Relaxed surfaces of Mo3O8 (P21/m)

Miller indices refer to the conventional cell with roughly a = 4.0 Å, b = 16.1 Å, c = 8.7 Å, beta = 90.2°. A slab's termination, or an adsorbate's site, needn't be the most stable one. Unless it was free, the lattice is the bulk crystal's, which may come from another functional.

A (100) slab (24 Mo and 64 O atoms, net moment 8 μB), relaxed in r2SCAN+U with the first 38 atoms held:
88
Lattice="8.821 0 0 0 16.4778 0 0 0 22.3553" pbc="T T F"
O 3.899 12.367 5.802
O 0.871 14.33 5.785
O 5.917 15.446 5.827
O 5.982 9.25 5.892
O 0.878 10.399 5.855
O 7.104 12.328 6.147
Mo 0.906 14.274 7.435
Mo 6.177 9.282 7.531
Mo 0.945 10.482 7.504
Mo 3.912 12.392 7.468
Mo 6.142 15.534 7.462
O 6.131 2.781 7.59
O 7.336 0.517 7.676
O 6.281 5.436 7.748
O 7.497 7.749 7.704
O 4.342 0.201 7.799
O 1.094 2.168 7.823
O 3.369 2.857 7.79
O 8.517 4.149 7.78
O 3.381 5.408 7.751
O 1.707 8.591 7.796
Mo 7.098 12.389 7.844
O 7.736 14.366 7.843
O 1.62 16.133 7.815
O 1.064 6.099 7.866
O 4.426 8.056 7.865
O 7.754 10.385 7.896
O 2.767 11.017 7.903
O 5.439 11.131 7.897
O 0.351 12.38 7.864
O 5.438 13.591 7.894
O 2.736 13.729 7.868
Mo 1.717 4.118 8.111
Mo 2.784 0.959 8.234
Mo 7.914 2.246 8.195
Mo 4.929 4.101 8.202
Mo 7.953 6.079 8.193
Mo 2.857 7.296 8.243
O 6.067 9.111 9.806
O 0.955 10.32 9.793
O 7.11 12.38 9.816
O 0.947 14.356 9.791
O 5.979 15.579 9.797
O 7.867 2.141 9.893
O 4.938 4.119 9.878
O 7.901 6.104 9.889
O 3.942 12.37 9.861
O 2.802 0.944 9.952
O 1.685 4.151 10.001
O 2.833 7.288 9.954
Mo 6.056 9.182 11.52
Mo 0.941 10.481 11.482
Mo 3.912 12.341 11.531
Mo 0.903 14.313 11.484
Mo 5.957 15.547 11.504
Mo 7.141 12.356 11.723
O 7.81 14.338 11.83
O 1.044 2.152 11.89
O 3.35 2.898 11.885
O 3.359 5.35 11.891
O 7.775 10.401 11.892
O 5.478 11.084 11.948
O 0.36 12.382 11.929
O 4.4 16.282 11.923
O 7.104 0.332 12.026
O 6.017 2.769 12.003
O 8.446 4.143 11.963
Mo 1.696 4.152 11.958
O 6.061 5.491 12.042
O 1.066 6.134 11.963
O 7.197 7.903 12.047
O 4.494 8.459 11.96
O 2.571 13.683 11.976
O 5.467 13.658 12.002
O 1.315 15.973 12.021
O 1.471 8.776 12.093
O 2.718 11.011 12.117
Mo 2.619 1.042 12.234
Mo 7.854 2.238 12.312
Mo 2.665 7.304 12.302
Mo 4.87 4.156 12.385
Mo 7.902 6.037 12.405
O 1.708 4.094 13.652
O 2.823 0.975 13.873
O 2.926 7.239 13.933
O 7.977 2.127 13.957
O 4.802 4.129 14.05
O 7.984 6.093 14.054

A (100) slab with OH added as an adsorbate (1 H, 24 Mo and 65 O atoms, net moment 9 μB), relaxed in r2SCAN+U with the first 38 atoms held:
90
Lattice="8.821 0 0 0 16.4778 0 0 0 22.3553" pbc="T T F"
O 3.899 12.367 5.802
O 0.871 14.33 5.785
O 5.917 15.446 5.827
O 5.982 9.25 5.892
O 0.878 10.399 5.855
O 7.104 12.328 6.147
Mo 0.906 14.274 7.435
Mo 6.177 9.282 7.531
Mo 0.945 10.482 7.504
Mo 3.912 12.392 7.468
Mo 6.142 15.534 7.462
O 6.131 2.781 7.59
O 7.336 0.517 7.676
O 6.281 5.436 7.748
O 7.497 7.749 7.704
O 4.342 0.201 7.799
O 1.094 2.168 7.823
O 3.369 2.857 7.79
O 8.517 4.149 7.78
O 3.381 5.408 7.751
O 1.707 8.591 7.796
Mo 7.098 12.389 7.844
O 7.736 14.366 7.843
O 1.62 16.133 7.815
O 1.064 6.099 7.866
O 4.426 8.056 7.865
O 7.754 10.385 7.896
O 2.767 11.017 7.903
O 5.439 11.131 7.897
O 0.351 12.38 7.864
O 5.438 13.591 7.894
O 2.736 13.729 7.868
Mo 1.717 4.118 8.111
Mo 2.784 0.959 8.234
Mo 7.914 2.246 8.195
Mo 4.929 4.101 8.202
Mo 7.953 6.079 8.193
Mo 2.857 7.296 8.243
O 6.095 9.057 9.787
O 0.991 10.311 9.797
O 7.151 12.35 9.814
O 0.953 14.369 9.801
O 2.757 0.976 9.942
O 7.872 2.224 9.885
O 4.948 4.124 9.878
O 7.903 6.116 9.889
O 3.93 12.322 9.852
O 1.72 4.192 10.001
O 2.827 7.307 9.954
O 5.955 15.314 10.09
Mo 6.065 9.154 11.497
Mo 0.969 10.465 11.479
Mo 3.934 12.358 11.53
Mo 0.883 14.318 11.489
Mo 7.175 12.328 11.707
O 7.262 0.496 11.837
O 7.885 14.318 11.837
Mo 5.977 15.747 11.771
O 4.411 0.135 11.889
O 1.067 2.2 11.868
O 3.378 2.942 11.919
O 3.385 5.392 11.89
O 4.509 8.424 11.942
O 7.825 10.393 11.85
O 5.514 11.013 11.893
O 0.445 12.369 11.946
O 2.71 13.655 11.929
Mo 1.724 4.195 11.953
O 8.481 4.206 11.953
O 1.091 6.181 11.969
O 5.444 13.425 12.026
O 1.436 15.916 12.035
O 6.059 2.84 12.061
O 6.078 5.55 12.067
O 7.237 7.932 12.08
O 2.824 11.025 12.082
O 1.509 8.814 12.161
Mo 2.662 1.102 12.274
Mo 7.915 2.311 12.341
Mo 2.698 7.309 12.325
Mo 4.903 4.2 12.418
Mo 7.93 6.071 12.431
O 1.723 4.141 13.649
O 6.046 15.3 13.637
O 2.723 1.038 13.925
O 8.026 2.177 13.986
O 2.96 7.245 13.956
H 5.773 14.463 14.018
O 4.814 4.199 14.082
O 8.019 6.113 14.08

A (100) slab with OH added as an adsorbate (1 H, 24 Mo and 65 O atoms, net moment 7 μB), relaxed in r2SCAN+U with the first 38 atoms held:
90
Lattice="8.821 0 0 0 16.4778 0 0 0 22.3553" pbc="T T F"
O 3.899 12.367 5.802
O 0.871 14.33 5.785
O 5.917 15.446 5.827
O 5.982 9.25 5.892
O 0.878 10.399 5.855
O 7.104 12.328 6.147
Mo 0.906 14.274 7.435
Mo 6.177 9.282 7.531
Mo 0.945 10.482 7.504
Mo 3.912 12.392 7.468
Mo 6.142 15.534 7.462
O 6.131 2.781 7.59
O 7.336 0.517 7.676
O 6.281 5.436 7.748
O 7.497 7.749 7.704
O 4.342 0.201 7.799
O 1.094 2.168 7.823
O 3.369 2.857 7.79
O 8.517 4.149 7.78
O 3.381 5.408 7.751
O 1.707 8.591 7.796
Mo 7.098 12.389 7.844
O 7.736 14.366 7.843
O 1.62 16.133 7.815
O 1.064 6.099 7.866
O 4.426 8.056 7.865
O 7.754 10.385 7.896
O 2.767 11.017 7.903
O 5.439 11.131 7.897
O 0.351 12.38 7.864
O 5.438 13.591 7.894
O 2.736 13.729 7.868
Mo 1.717 4.118 8.111
Mo 2.784 0.959 8.234
Mo 7.914 2.246 8.195
Mo 4.929 4.101 8.202
Mo 7.953 6.079 8.193
Mo 2.857 7.296 8.243
O 6.124 9.042 9.781
O 0.929 10.336 9.805
O 0.968 14.325 9.815
O 2.768 0.979 9.938
O 7.872 2.226 9.882
O 4.95 4.123 9.877
O 7.9 6.116 9.887
O 2.826 7.296 9.949
O 7.141 12.34 9.884
O 3.972 12.39 9.85
O 1.713 4.186 10
O 5.944 15.236 10.131
Mo 6.046 9.123 11.497
Mo 0.961 10.472 11.502
Mo 3.949 12.282 11.522
Mo 0.953 14.319 11.516
Mo 7.169 12.33 11.677
O 7.26 0.486 11.804
O 5.493 10.963 11.845
Mo 5.989 15.717 11.801
O 4.413 0.1 11.908
O 1.069 2.198 11.876
O 3.381 2.938 11.916
O 3.376 5.385 11.891
O 4.501 8.381 11.922
O 7.901 14.275 11.877
Mo 1.719 4.18 11.959
O 8.471 4.19 11.966
O 1.076 6.158 11.971
O 7.784 10.453 11.963
O 0.366 12.349 11.996
O 2.622 13.635 11.986
O 1.4 15.97 12.026
O 6.06 2.838 12.067
O 6.069 5.552 12.06
O 7.248 7.944 12.107
O 1.469 8.771 12.105
O 2.741 10.966 12.114
O 5.586 13.354 12.126
Mo 2.665 1.091 12.294
Mo 7.913 2.291 12.347
Mo 2.673 7.295 12.324
Mo 4.898 4.192 12.419
Mo 7.919 6.059 12.443
O 1.726 4.137 13.654
O 6.06 15.325 13.673
O 2.739 1.045 13.943
O 8.021 2.14 13.99
O 2.934 7.261 13.957
O 4.811 4.197 14.082
O 8.006 6.094 14.091
H 5.948 14.464 14.078

A (100) slab with OH added as an adsorbate (1 H, 24 Mo and 65 O atoms, net moment 9 μB), relaxed in r2SCAN+U with the first 38 atoms held:
90
Lattice="8.821 0 0 0 16.4778 0 0 0 22.3553" pbc="T T F"
O 3.899 12.367 5.802
O 0.871 14.33 5.785
O 5.917 15.446 5.827
O 5.982 9.25 5.892
O 0.878 10.399 5.855
O 7.104 12.328 6.147
Mo 0.906 14.274 7.435
Mo 6.177 9.282 7.531
Mo 0.945 10.482 7.504
Mo 3.912 12.392 7.468
Mo 6.142 15.534 7.462
O 6.131 2.781 7.59
O 7.336 0.517 7.676
O 6.281 5.436 7.748
O 7.497 7.749 7.704
O 4.342 0.201 7.799
O 1.094 2.168 7.823
O 3.369 2.857 7.79
O 8.517 4.149 7.78
O 3.381 5.408 7.751
O 1.707 8.591 7.796
Mo 7.098 12.389 7.844
O 7.736 14.366 7.843
O 1.62 16.133 7.815
O 1.064 6.099 7.866
O 4.426 8.056 7.865
O 7.754 10.385 7.896
O 2.767 11.017 7.903
O 5.439 11.131 7.897
O 0.351 12.38 7.864
O 5.438 13.591 7.894
O 2.736 13.729 7.868
Mo 1.717 4.118 8.111
Mo 2.784 0.959 8.234
Mo 7.914 2.246 8.195
Mo 4.929 4.101 8.202
Mo 7.953 6.079 8.193
Mo 2.857 7.296 8.243
O 6.082 9.056 9.798
O 1.007 10.34 9.8
O 3.971 12.349 9.826
O 7.138 12.331 9.806
O 1.001 14.348 9.807
O 2.763 0.99 9.94
O 7.867 2.221 9.885
O 4.94 4.115 9.879
O 7.896 6.123 9.892
O 1.7 4.191 10.001
O 2.812 7.308 9.958
O 5.971 15.334 10.06
Mo 6.002 9.151 11.507
Mo 0.954 10.432 11.497
Mo 3.989 12.335 11.491
Mo 0.972 14.312 11.501
Mo 7.194 12.364 11.7
O 7.243 0.472 11.846
O 7.854 10.386 11.817
Mo 5.965 15.695 11.762
O 4.388 0.074 11.885
O 1.056 2.189 11.883
O 3.357 2.946 11.905
O 3.351 5.398 11.888
O 1.043 6.157 11.947
O 4.439 8.417 11.905
O 5.508 10.999 11.945
O 0.428 12.328 11.898
O 7.938 14.291 11.869
Mo 1.684 4.163 11.95
O 8.448 4.176 11.954
O 6.027 5.543 12.025
O 2.636 11.012 12.012
O 5.494 13.492 11.982
O 2.663 13.656 11.988
O 1.417 15.966 12.026
O 6.048 2.827 12.088
O 7.158 7.941 12.133
O 1.337 8.774 12.077
Mo 2.66 1.073 12.284
Mo 2.643 7.247 12.274
Mo 7.902 2.263 12.351
Mo 4.875 4.163 12.409
Mo 7.867 6.043 12.404
O 1.711 4.165 13.648
O 6.067 15.316 13.652
O 2.753 1.052 13.933
O 2.879 7.301 13.909
O 8.021 2.149 13.996
O 4.787 4.2 14.072
O 7.968 6.08 14.052
H 5.825 14.483 14.058

A (100) slab (24 Mo and 64 O atoms, net moment 8 μB), relaxed in r2SCAN+U with the first 38 atoms held:
88
Lattice="8.821 0 0 0 16.4778 0 0 0 22.3553" pbc="T T F"
O 3.899 12.367 5.802
O 0.871 14.33 5.785
O 5.917 15.446 5.827
O 5.982 9.25 5.892
O 0.878 10.399 5.855
O 7.104 12.328 6.147
Mo 0.906 14.274 7.435
Mo 6.177 9.282 7.531
Mo 0.945 10.482 7.504
Mo 3.912 12.392 7.468
Mo 6.142 15.534 7.462
O 6.131 2.781 7.59
O 7.336 0.517 7.676
O 6.281 5.436 7.748
O 7.497 7.749 7.704
O 4.342 0.201 7.799
O 1.094 2.168 7.823
O 3.369 2.857 7.79
O 8.517 4.149 7.78
O 3.381 5.408 7.751
O 1.707 8.591 7.796
Mo 7.098 12.389 7.844
O 7.736 14.366 7.843
O 1.62 16.133 7.815
O 1.064 6.099 7.866
O 4.426 8.056 7.865
O 7.754 10.385 7.896
O 2.767 11.017 7.903
O 5.439 11.131 7.897
O 0.351 12.38 7.864
O 5.438 13.591 7.894
O 2.736 13.729 7.868
Mo 1.717 4.118 8.111
Mo 2.784 0.959 8.234
Mo 7.914 2.246 8.195
Mo 4.929 4.101 8.202
Mo 7.953 6.079 8.193
Mo 2.857 7.296 8.243
O 6.103 9.082 9.793
O 0.9 10.369 9.826
O 0.939 14.343 9.804
O 5.993 15.423 9.789
O 2.797 0.959 9.946
O 7.867 2.189 9.885
O 4.949 4.117 9.877
O 7.9 6.118 9.888
O 2.826 7.296 9.95
O 3.943 12.385 9.862
O 7.11 12.355 9.899
O 1.72 4.17 9.999
Mo 6.029 9.146 11.509
Mo 0.92 10.49 11.524
Mo 3.901 12.301 11.535
Mo 0.905 14.332 11.501
Mo 6.026 15.678 11.509
Mo 7.103 12.355 11.69
O 7.809 14.326 11.825
O 1.08 2.179 11.892
O 3.39 2.916 11.919
O 3.37 5.376 11.893
O 4.481 8.406 11.926
O 5.455 11.004 11.879
O 7.249 0.451 11.955
Mo 1.72 4.162 11.959
O 8.475 4.181 11.95
O 6.062 5.542 12.037
O 1.071 6.15 11.953
O 7.738 10.473 11.986
O 0.293 12.388 12.01
O 2.553 13.64 11.977
O 1.359 15.973 12.031
O 4.408 16.357 12.011
O 6.065 2.83 12.074
O 7.221 7.947 12.089
O 1.441 8.779 12.089
O 2.692 10.988 12.146
O 5.515 13.436 12.088
Mo 2.679 1.055 12.289
Mo 2.651 7.297 12.308
Mo 7.914 2.281 12.369
Mo 4.895 4.182 12.414
Mo 7.912 6.05 12.414
O 1.724 4.138 13.654
O 2.767 1.022 13.939
O 2.905 7.269 13.942
O 8.04 2.189 14.017
O 4.816 4.199 14.078
O 7.998 6.096 14.062

A (100) slab with O added as an adsorbate (24 Mo and 65 O atoms, net moment 6 μB), relaxed in r2SCAN+U with the first 38 atoms held:
89
Lattice="8.821 0 0 0 16.4778 0 0 0 22.3553" pbc="T T F"
O 3.899 12.367 5.802
O 0.871 14.33 5.785
O 5.917 15.446 5.827
O 5.982 9.25 5.892
O 0.878 10.399 5.855
O 7.104 12.328 6.147
Mo 0.906 14.274 7.435
Mo 6.177 9.282 7.531
Mo 0.945 10.482 7.504
Mo 3.912 12.392 7.468
Mo 6.142 15.534 7.462
O 6.131 2.781 7.59
O 7.336 0.517 7.676
O 6.281 5.436 7.748
O 7.497 7.749 7.704
O 4.342 0.201 7.799
O 1.094 2.168 7.823
O 3.369 2.857 7.79
O 8.517 4.149 7.78
O 3.381 5.408 7.751
O 1.707 8.591 7.796
Mo 7.098 12.389 7.844
O 7.736 14.366 7.843
O 1.62 16.133 7.815
O 1.064 6.099 7.866
O 4.426 8.056 7.865
O 7.754 10.385 7.896
O 2.767 11.017 7.903
O 5.439 11.131 7.897
O 0.351 12.38 7.864
O 5.438 13.591 7.894
O 2.736 13.729 7.868
Mo 1.717 4.118 8.111
Mo 2.784 0.959 8.234
Mo 7.914 2.246 8.195
Mo 4.929 4.101 8.202
Mo 7.953 6.079 8.193
Mo 2.857 7.296 8.243
O 6.114 9.089 9.8
O 0.928 10.325 9.805
O 3.964 12.346 9.835
O 0.998 14.36 9.788
O 2.766 0.985 9.939
O 7.863 2.194 9.886
O 4.946 4.127 9.877
O 7.897 6.124 9.888
O 2.827 7.303 9.95
O 7.165 12.307 9.879
O 1.702 4.197 9.998
O 5.97 15.344 10.047
Mo 6.036 9.165 11.516
Mo 0.977 10.49 11.5
Mo 3.956 12.296 11.508
Mo 0.98 14.338 11.488
Mo 7.204 12.362 11.669
O 7.922 14.275 11.817
Mo 5.948 15.721 11.754
O 4.393 0.119 11.917
O 1.051 2.219 11.878
O 3.366 2.958 11.915
O 3.366 5.4 11.883
O 4.494 8.418 11.932
O 5.504 11.012 11.889
O 7.222 0.472 11.961
Mo 1.704 4.2 11.956
O 8.457 4.214 11.955
O 6.056 5.575 12.046
O 1.067 6.179 11.969
O 7.803 10.504 11.991
O 0.415 12.379 11.955
O 5.592 13.433 11.978
O 2.655 13.67 11.951
O 1.397 15.99 12.027
O 6.049 2.855 12.058
O 7.241 7.981 12.109
O 1.471 8.787 12.114
O 2.749 10.981 12.114
Mo 2.641 1.115 12.299
Mo 2.667 7.312 12.325
Mo 7.897 2.321 12.361
Mo 4.885 4.215 12.409
Mo 7.906 6.085 12.431
O 5.948 14.954 13.511
O 1.71 4.158 13.651
O 2.718 1.08 13.948
O 8.019 2.229 14.007
O 2.936 7.264 13.956
O 4.805 4.221 14.072
O 7.99 6.116 14.079

A (100) slab with O added as an adsorbate (24 Mo and 65 O atoms, net moment 8 μB), relaxed in r2SCAN+U with the first 38 atoms held:
89
Lattice="8.821 0 0 0 16.4778 0 0 0 22.3553" pbc="T T F"
O 3.899 12.367 5.802
O 0.871 14.33 5.785
O 5.917 15.446 5.827
O 5.982 9.25 5.892
O 0.878 10.399 5.855
O 7.104 12.328 6.147
Mo 0.906 14.274 7.435
Mo 6.177 9.282 7.531
Mo 0.945 10.482 7.504
Mo 3.912 12.392 7.468
Mo 6.142 15.534 7.462
O 6.131 2.781 7.59
O 7.336 0.517 7.676
O 6.281 5.436 7.748
O 7.497 7.749 7.704
O 4.342 0.201 7.799
O 1.094 2.168 7.823
O 3.369 2.857 7.79
O 8.517 4.149 7.78
O 3.381 5.408 7.751
O 1.707 8.591 7.796
Mo 7.098 12.389 7.844
O 7.736 14.366 7.843
O 1.62 16.133 7.815
O 1.064 6.099 7.866
O 4.426 8.056 7.865
O 7.754 10.385 7.896
O 2.767 11.017 7.903
O 5.439 11.131 7.897
O 0.351 12.38 7.864
O 5.438 13.591 7.894
O 2.736 13.729 7.868
Mo 1.717 4.118 8.111
Mo 2.784 0.959 8.234
Mo 7.914 2.246 8.195
Mo 4.929 4.101 8.202
Mo 7.953 6.079 8.193
Mo 2.857 7.296 8.243
O 6.174 8.862 9.733
O 1.04 10.336 9.797
O 1.022 14.281 9.844
O 2.695 0.995 9.928
O 7.84 2.26 9.873
O 4.956 4.116 9.879
O 7.895 6.128 9.885
O 2.807 7.308 9.946
O 7.188 12.337 9.906
O 4.059 12.375 9.924
O 1.718 4.229 10.001
O 5.899 15.214 10.196
Mo 6.044 8.993 11.444
Mo 1.068 10.442 11.489
Mo 0.965 14.292 11.541
Mo 4.021 12.32 11.611
O 5.61 10.786 11.704
Mo 7.272 12.2 11.687
Mo 5.947 16.089 11.719
O 4.423 0.583 11.755
O 7.513 0.561 11.86
O 1.051 2.253 11.871
O 3.354 3.004 11.942
O 3.381 5.422 11.892
O 4.5 8.269 11.894
O 7.938 10.376 11.887
O 8.007 14.195 11.884
Mo 1.707 4.234 11.958
O 8.471 4.24 11.951
O 1.071 6.208 12.005
O 0.506 12.288 12.048
O 2.804 13.601 12.022
O 1.515 15.9 12.041
O 6.061 5.582 12.099
O 2.961 10.935 12.072
O 6.081 2.868 12.154
O 7.289 7.945 12.194
O 1.553 8.813 12.208
Mo 2.647 1.166 12.312
O 5.648 12.985 12.308
Mo 2.705 7.272 12.386
Mo 7.952 2.353 12.457
Mo 4.899 4.207 12.452
Mo 7.916 6.062 12.514
O 5.795 15.207 13.154
O 1.711 4.183 13.655
O 2.679 1.052 13.961
O 2.959 7.225 14.018
O 8.063 2.276 14.107
O 4.777 4.235 14.113
O 8.003 6.044 14.162

A (100) slab with O2H added as an adsorbate (1 H, 24 Mo and 66 O atoms, net moment 7 μB), relaxed in r2SCAN+U with the first 38 atoms held:
91
Lattice="8.821 0 0 0 16.4778 0 0 0 22.3553" pbc="T T F"
O 3.899 12.367 5.802
O 0.871 14.33 5.785
O 5.917 15.446 5.827
O 5.982 9.25 5.892
O 0.878 10.399 5.855
O 7.104 12.328 6.147
Mo 0.906 14.274 7.435
Mo 6.177 9.282 7.531
Mo 0.945 10.482 7.504
Mo 3.912 12.392 7.468
Mo 6.142 15.534 7.462
O 6.131 2.781 7.59
O 7.336 0.517 7.676
O 6.281 5.436 7.748
O 7.497 7.749 7.704
O 4.342 0.201 7.799
O 1.094 2.168 7.823
O 3.369 2.857 7.79
O 8.517 4.149 7.78
O 3.381 5.408 7.751
O 1.707 8.591 7.796
Mo 7.098 12.389 7.844
O 7.736 14.366 7.843
O 1.62 16.133 7.815
O 1.064 6.099 7.866
O 4.426 8.056 7.865
O 7.754 10.385 7.896
O 2.767 11.017 7.903
O 5.439 11.131 7.897
O 0.351 12.38 7.864
O 5.438 13.591 7.894
O 2.736 13.729 7.868
Mo 1.717 4.118 8.111
Mo 2.784 0.959 8.234
Mo 7.914 2.246 8.195
Mo 4.929 4.101 8.202
Mo 7.953 6.079 8.193
Mo 2.857 7.296 8.243
O 1.048 14.39 9.737
O 6.062 9.161 9.818
O 0.925 10.368 9.813
O 3.828 12.237 9.817
O 7.142 12.302 9.79
O 7.864 2.185 9.893
O 4.933 4.119 9.883
O 7.898 6.114 9.891
O 6.003 15.645 9.939
O 2.789 0.966 9.953
O 1.688 4.16 10.005
O 2.83 7.296 9.956
Mo 0.917 14.353 11.425
Mo 6.047 9.252 11.529
Mo 0.891 10.544 11.5
Mo 3.858 12.321 11.482
O 5.373 13.679 11.65
O 7.842 14.419 11.577
Mo 7.1 12.473 11.708
Mo 5.927 15.562 11.665
O 0.97 2.181 11.906
O 3.355 2.92 11.899
O 8.433 4.191 11.944
O 3.332 5.397 11.874
O 7.733 10.488 11.935
O 0.333 12.461 11.939
O 2.577 13.7 11.945
O 7.241 0.503 12.026
O 6.115 2.882 12.044
Mo 1.648 4.194 11.952
O 6.042 5.54 12.015
O 1.049 6.172 11.959
O 7.19 7.957 12.047
O 4.476 8.523 11.962
O 5.448 11.14 11.956
O 1.35 16.006 12.01
O 4.427 16.462 12.01
O 1.417 8.809 12.083
O 2.649 11.03 12.169
Mo 2.617 1.08 12.259
Mo 7.82 2.213 12.301
Mo 2.641 7.384 12.283
Mo 4.815 4.258 12.359
Mo 7.891 6.091 12.381
O 1.715 4.121 13.644
O 6.322 14.963 13.597
O 6.653 13.576 13.834
O 2.723 1.043 13.905
O 2.912 7.281 13.913
O 7.95 2.259 13.958
O 4.756 4.231 14.021
O 7.954 6.124 14.031
H 7.299 13.673 14.548

A (100) slab with O2H added as an adsorbate (1 H, 24 Mo and 66 O atoms, net moment 9 μB), relaxed in r2SCAN+U with the first 38 atoms held:
91
Lattice="8.821 0 0 0 16.4778 0 0 0 22.3553" pbc="T T F"
O 3.899 12.367 5.802
O 0.871 14.33 5.785
O 5.917 15.446 5.827
O 5.982 9.25 5.892
O 0.878 10.399 5.855
O 7.104 12.328 6.147
Mo 0.906 14.274 7.435
Mo 6.177 9.282 7.531
Mo 0.945 10.482 7.504
Mo 3.912 12.392 7.468
Mo 6.142 15.534 7.462
O 6.131 2.781 7.59
O 7.336 0.517 7.676
O 6.281 5.436 7.748
O 7.497 7.749 7.704
O 4.342 0.201 7.799
O 1.094 2.168 7.823
O 3.369 2.857 7.79
O 8.517 4.149 7.78
O 3.381 5.408 7.751
O 1.707 8.591 7.796
Mo 7.098 12.389 7.844
O 7.736 14.366 7.843
O 1.62 16.133 7.815
O 1.064 6.099 7.866
O 4.426 8.056 7.865
O 7.754 10.385 7.896
O 2.767 11.017 7.903
O 5.439 11.131 7.897
O 0.351 12.38 7.864
O 5.438 13.591 7.894
O 2.736 13.729 7.868
Mo 1.717 4.118 8.111
Mo 2.784 0.959 8.234
Mo 7.914 2.246 8.195
Mo 4.929 4.101 8.202
Mo 7.953 6.079 8.193
Mo 2.857 7.296 8.243
O 6.061 9.153 9.818
O 0.924 10.377 9.831
O 3.796 12.209 9.829
O 7.17 12.285 9.794
O 1.064 14.382 9.753
O 7.867 2.193 9.889
O 4.941 4.124 9.879
O 7.901 6.122 9.891
O 5.98 15.605 9.945
O 2.787 0.967 9.95
O 1.712 4.199 10.001
O 2.833 7.318 9.956
Mo 0.907 14.344 11.435
Mo 6.057 9.24 11.527
Mo 0.89 10.53 11.513
Mo 3.901 12.351 11.495
O 5.375 13.601 11.611
O 7.868 14.408 11.571
Mo 7.114 12.476 11.705
Mo 5.964 15.676 11.674
O 1.056 2.208 11.874
O 3.368 2.954 11.922
O 8.465 4.215 11.947
O 3.36 5.417 11.891
O 7.747 10.493 11.919
O 2.696 13.695 11.903
O 7.166 0.488 11.984
Mo 1.708 4.211 11.953
O 6.052 5.578 12.028
O 1.071 6.201 11.95
O 7.206 7.976 12.045
O 4.492 8.526 11.974
O 5.447 11.15 11.959
O 0.385 12.462 12.006
O 1.396 15.949 12.03
O 4.393 16.465 12.006
O 6.051 2.869 12.073
O 1.457 8.853 12.129
O 2.719 11.101 12.111
Mo 2.643 1.103 12.271
Mo 2.658 7.355 12.3
Mo 7.895 2.313 12.351
Mo 4.882 4.225 12.407
Mo 7.904 6.092 12.387
O 1.705 4.164 13.648
O 6.277 14.917 13.562
O 6.635 13.535 13.787
O 2.705 1.065 13.922
O 2.916 7.294 13.931
O 8.035 2.225 13.997
O 7.985 6.153 14.036
O 4.804 4.245 14.072
H 7.3 13.645 14.481

A (100) slab with O2H added as an adsorbate (1 H, 24 Mo and 66 O atoms, net moment 9 μB), relaxed in r2SCAN+U with the first 38 atoms held:
91
Lattice="8.821 0 0 0 16.4778 0 0 0 22.3553" pbc="T T F"
O 3.899 12.367 5.802
O 0.871 14.33 5.785
O 5.917 15.446 5.827
O 5.982 9.25 5.892
O 0.878 10.399 5.855
O 7.104 12.328 6.147
Mo 0.906 14.274 7.435
Mo 6.177 9.282 7.531
Mo 0.945 10.482 7.504
Mo 3.912 12.392 7.468
Mo 6.142 15.534 7.462
O 6.131 2.781 7.59
O 7.336 0.517 7.676
O 6.281 5.436 7.748
O 7.497 7.749 7.704
O 4.342 0.201 7.799
O 1.094 2.168 7.823
O 3.369 2.857 7.79
O 8.517 4.149 7.78
O 3.381 5.408 7.751
O 1.707 8.591 7.796
Mo 7.098 12.389 7.844
O 7.736 14.366 7.843
O 1.62 16.133 7.815
O 1.064 6.099 7.866
O 4.426 8.056 7.865
O 7.754 10.385 7.896
O 2.767 11.017 7.903
O 5.439 11.131 7.897
O 0.351 12.38 7.864
O 5.438 13.591 7.894
O 2.736 13.729 7.868
Mo 1.717 4.118 8.111
Mo 2.784 0.959 8.234
Mo 7.914 2.246 8.195
Mo 4.929 4.101 8.202
Mo 7.953 6.079 8.193
Mo 2.857 7.296 8.243
O 6.061 9.132 9.821
O 0.972 10.435 9.843
O 3.842 12.222 9.811
O 7.16 12.277 9.788
O 1.085 14.373 9.752
O 2.789 0.975 9.949
O 7.86 2.191 9.888
O 4.933 4.115 9.88
O 7.892 6.127 9.893
O 5.983 15.604 9.932
O 1.689 4.193 10.001
O 2.815 7.314 9.959
Mo 0.949 14.335 11.438
Mo 5.985 9.222 11.53
Mo 0.9 10.486 11.54
Mo 3.928 12.351 11.466
O 5.419 13.607 11.623
O 7.883 14.386 11.576
Mo 7.13 12.469 11.705
Mo 5.961 15.641 11.664
O 1.041 2.191 11.887
O 3.341 2.95 11.908
O 8.431 4.188 11.947
O 3.326 5.414 11.889
O 1.025 6.171 11.935
O 4.418 8.489 11.916
O 7.814 10.469 11.892
O 7.159 0.47 11.993
Mo 1.666 4.174 11.95
O 6.002 5.563 12.005
O 1.296 8.803 12.039
O 5.468 11.09 11.982
O 0.367 12.433 11.96
O 2.64 13.695 11.953
O 1.367 15.981 12.028
O 4.382 16.425 11.997
O 6.036 2.849 12.094
O 7.129 7.98 12.111
O 2.56 11.069 12.087
Mo 2.634 1.065 12.276
Mo 2.612 7.278 12.251
Mo 7.881 2.272 12.364
Mo 4.852 4.182 12.402
Mo 7.842 6.066 12.374
O 1.69 4.176 13.647
O 6.304 14.92 13.571
O 6.652 13.532 13.799
O 2.732 1.067 13.925
O 2.845 7.344 13.886
O 8.027 2.209 14.01
O 7.943 6.113 14.022
O 4.769 4.229 14.065
H 7.324 13.645 14.486
